Relaxed surfaces of SrSeF (C2/m)

Miller indices refer to the conventional cell with roughly a = 5.9 Å, b = 6.0 Å, c = 14.6 Å, beta = 95.0°. A slab's termination, or an adsorbate's site, needn't be the most stable one. Unless it was free, the lattice is the bulk crystal's, which may come from another functional.

A (001) slab (8 F, 8 Se and 8 Sr atoms), relaxed in r2SCAN:
24
Lattice="6.0567 0 0 0 6.0106 0 0 0 29.8424" pbc="T T F"
Se 1.34 0.948 7.766
Se 5.9 2.431 8.911
Sr 2.844 2.349 10.021
Sr 5.999 5.477 10.035
F 4.401 3.946 11.218
F 4.293 0.81 11.333
F 1.45 3.996 11.339
F 1.497 0.847 11.408
Sr 5.926 2.335 12.549
Sr 2.934 5.303 12.793
Se 2.92 2.346 13.934
Se 5.952 5.394 13.907
Se 5.952 0.622 15.924
Se 2.92 3.67 15.898
Sr 2.934 0.713 17.039
Sr 5.926 3.681 17.283
F 1.497 5.169 18.423
F 1.45 2.02 18.492
F 4.293 5.206 18.499
F 4.401 2.07 18.613
Sr 5.999 0.539 19.796
Sr 2.844 3.667 19.81
Se 5.9 3.585 20.921
Se 1.34 5.068 22.065

A (001) slab (4 F, 4 Se and 4 Sr atoms), relaxed in r2SCAN:
12
Lattice="4.2665 0 0 -0.0325 4.2663 0 0 0 27.8669" pbc="T T F"
Se 0.434 0.438 7.616
Sr 2.552 2.571 8.659
F 2.567 0.434 10.287
F 0.414 2.57 10.287
Sr 0.433 0.436 11.344
Se 2.568 0.438 13.933
Se 0.418 2.571 13.933
Sr 0.436 0.439 16.523
F 2.569 0.442 17.58
F 0.422 2.572 17.58
Sr 2.551 2.571 19.208
Se 0.435 0.438 20.251

A (11-1) slab (12 F, 12 Se and 12 Sr atoms), relaxed in r2SCAN with the first 14 atoms held:
36
Lattice="4.2665 0 0 -0.9015 14.8351 0 0 0 27.6456" pbc="T T F"
Sr 1.61 2.531 11.639
F 1.655 11.439 11.853
Sr -0.462 10.132 12.125
Se 1.666 7.905 12.643
Sr 3.795 5.678 13.161
F 1.677 4.372 13.433
Sr 1.722 13.279 13.648
F -0.444 11.915 13.882
Se 3.769 1.83 14.039
Se -0.483 8.393 14.72
Se 0.432 0.121 15.401
F 3.744 4.87 15.558
Sr 1.578 3.507 15.792
F 1.623 12.414 16.007
Se 1.345 6.936 7.753
F 1.519 10.608 7.975
Sr 3.552 9.163 8.052
Sr 3.634 4.935 9.037
F 1.535 3.863 9.589
Sr 1.64 12.396 9.636
Se 3.766 0.643 9.774
F -0.535 11.02 9.793
Se 3.167 7.503 10.724
Se -0.444 14.029 11.403
F 3.73 3.917 11.477
Sr -0.524 11.22 16.38
Se 1.477 8.853 16.801
Sr 3.619 6.557 17.497
F 1.491 5.308 17.577
Sr 1.729 14.331 17.747
Se 3.592 2.464 17.916
F -0.431 13.188 17.914
Se 0.205 9.294 18.766
Sr 1.434 4.044 19.682
F 3.574 5.293 19.65
Se 3.456 1.685 20.165

A (11-2) slab (24 F, 24 Se and 24 Sr atoms), relaxed in r2SCAN with the first 26 atoms held:
72
Lattice="8.5329 0 0 -0.934 16.3466 0 0 0 26.708" pbc="T T F"
Se -0.516 11.171 11.469
Se 3.751 11.171 11.469
F 1.59 15.387 11.692
F 5.857 15.387 11.692
Sr -0.527 14.193 12.287
Sr 3.739 14.193 12.287
Se 3.737 4.65 12.478
Se 8.003 4.65 12.478
Sr 2.591 1.276 12.96
Sr 6.858 1.276 12.96
F 3.712 7.977 13.175
F 7.978 7.977 13.175
Se 1.601 12.17 13.354
Se 5.868 12.17 13.354
F 0.425 0.017 13.533
F 4.691 0.017 13.533
Sr 1.545 6.718 13.748
Sr 5.812 6.718 13.748
Se 0.399 3.343 14.23
Se 4.666 3.343 14.23
Sr -0.537 10.148 14.421
Sr 3.73 10.148 14.421
F 1.612 8.953 15.016
F 5.879 8.953 15.016
Se -0.548 13.169 15.239
Se 3.718 13.169 15.239
Se -0.387 9.372 7.584
F 1.496 13.597 8.186
F 5.779 13.558 8.161
Se 8.086 2.328 8.552
Se 3.813 2.353 8.56
Sr -0.623 12.257 8.645
Sr 3.585 12.407 8.581
Se 1.657 9.865 8.759
Sr 1.565 15.815 9.321
Sr 5.865 15.778 9.313
F 3.611 5.795 9.597
F 7.883 5.793 9.62
Se 5.435 10.307 9.74
F -0.579 14.529 9.779
F 3.684 14.538 9.762
Sr 1.459 4.592 9.977
Sr 5.751 4.595 9.993
Sr 7.936 8.129 10.492
Se 0.434 1.471 10.593
Se 4.709 1.461 10.58
Sr 3.63 7.999 10.623
F 1.518 7.012 11.244
F 5.829 7.001 11.209
F 2.618 0.981 15.464
F 6.84 0.992 15.499
Se 3.703 6.522 16.115
Se 7.96 6.533 16.128
Sr -0.428 16.341 16.085
Sr 3.799 16.212 16.216
Sr 2.678 3.401 16.731
Sr 6.918 3.399 16.715
F -0.481 9.802 16.946
F 3.781 9.812 16.929
Se 6.301 14.033 16.968
F 0.526 2.199 17.111
F 4.787 2.201 17.088
Sr 1.637 8.526 17.387
Sr 5.87 8.563 17.395
Se 1.545 14.475 17.949
Se 0.323 5.641 18.148
Sr -0.383 11.933 18.127
Sr 3.825 12.084 18.063
Se 4.583 5.666 18.156
F 1.707 10.743 18.522
F 5.956 10.783 18.547
Se 3.59 14.968 19.124

A (110) slab (24 F, 24 Se and 24 Sr atoms), relaxed in r2SCAN with the first 26 atoms held:
72
Lattice="8.5329 0 0 -0.869 14.4689 0 0 0 28.1756" pbc="T T F"
Se 3.816 7.105 11.959
Se 8.082 7.105 11.959
F -0.412 10.72 12.167
F 3.855 10.72 12.167
Sr 1.755 12.094 12.334
Sr 6.021 12.094 12.334
Se 3.769 0.756 13.68
Se 8.036 0.756 13.68
F 1.677 3.365 13.83
F 5.944 3.365 13.83
Sr 3.795 4.694 13.945
Sr 8.061 4.694 13.945
Se 1.666 6.976 14.088
Se 5.933 6.976 14.088
Sr -0.462 9.259 14.231
Sr 3.804 9.259 14.231
F 1.655 10.588 14.346
F 5.922 10.588 14.346
Se -0.437 13.196 14.495
Se 3.829 13.196 14.495
Sr 1.578 1.859 15.842
Sr 5.844 1.859 15.842
F 3.744 3.233 16.009
F 8.011 3.233 16.009
Se 3.783 6.847 16.217
Se 8.05 6.847 16.217
Se -0.32 7.322 7.616
F -0.492 11.428 8.058
F 3.771 11.412 8.058
Sr 1.618 12.565 8.444
Sr 5.936 12.567 8.45
Se 1.77 7.362 8.805
Se 3.847 0.836 9.11
Se 8.133 0.849 9.114
Sr 7.974 5.067 9.745
F 5.86 3.859 9.813
Sr 3.667 4.891 9.756
F 1.54 3.87 9.889
Sr -0.486 9.462 9.872
Sr 3.724 9.674 9.89
Se 5.514 7.279 10.027
F 1.606 10.845 10.14
F 5.929 10.827 10.102
Se -0.412 13.608 10.533
Se 3.857 13.599 10.523
Sr 1.554 2.086 11.519
Sr 5.866 2.102 11.486
F 3.728 3.427 11.745
F 7.982 3.432 11.764
F -0.395 10.526 16.43
F 3.883 10.52 16.411
Sr 1.779 11.867 16.657
Sr 6 11.85 16.689
Se 3.745 0.344 17.642
Se 8.009 0.354 17.653
F 1.727 3.108 18.035
F 5.936 3.125 18.073
Se 6.352 6.674 18.148
Sr 8.141 4.278 18.285
Sr 3.819 4.49 18.303
F 1.792 10.083 18.286
Sr 3.891 8.886 18.43
Sr -0.334 9.061 18.42
F 6.005 10.094 18.363
Se -0.514 13.116 19.065
Se 3.733 13.103 19.062
Se 1.562 6.591 19.371
Sr 1.715 1.387 19.731
Sr 5.93 1.385 19.726
F 3.824 2.525 20.117
F 8.095 2.54 20.117
Se 3.652 6.63 20.56
